Trigonal Ru3PdGa4 from first principles

This crystal was built from Ru3PtGa4 (R-3m; itself a constructed crystal) by replacing Pt by Pd.

r2SCAN: meta-GGA DFT (VASP), gave the structure
SevenNet-l3i5: machine-learned potential, relaxed for itself

Computing times, on virtual CPUs of a shared Intel Xeon server
Method | k-points | One run
r2SCAN (VASP) | 10×10×10 | not given
r2SCAN (GPAW) | 10×10×10 | 8.9 min on 8 CPUs
SevenNet-l3i5 | n/a | under 1 s on 1 CPU
One run is the wall time to compute the 8-atom cell from scratch, at fixed geometry with those k-points, plus any analysis of its bands, orbitals and charges, which differs between methods.

The density of states is a broadened average over interpolated bands, and can be 20% or more from the value at the Fermi level itself.

The crystal is trigonal, R-3m (No. 166, hexagonal axes), with a = 4.257 Å, c = 20.895 Å. Its sites are Ga 6c (0, 0, 0.1221), 6c (0, 0, 0.3721); Ru 3a (0, 0, 0), 6c (0, 0, 0.2467); Pd 3b (0, 0, 1/2).

Property | Method and value
Formation energy (eV/atom) | r2SCAN gives −0.449, SevenNet-l3i5 gives −0.394
Volume per atom (Å³) | r2SCAN gives 13.66, SevenNet-l3i5 gives 14.23
Bulk modulus (GPa) | SevenNet-l3i5 gives 177
Density of states at E_F (states/eV per atom) | r2SCAN gives 0.28

It has no band gap in r2SCAN, and the states at the Fermi level are mainly Ru d.

At 0 K, SevenNet-l3i5 finds no imaginary vibration in a supercell of 32 atoms.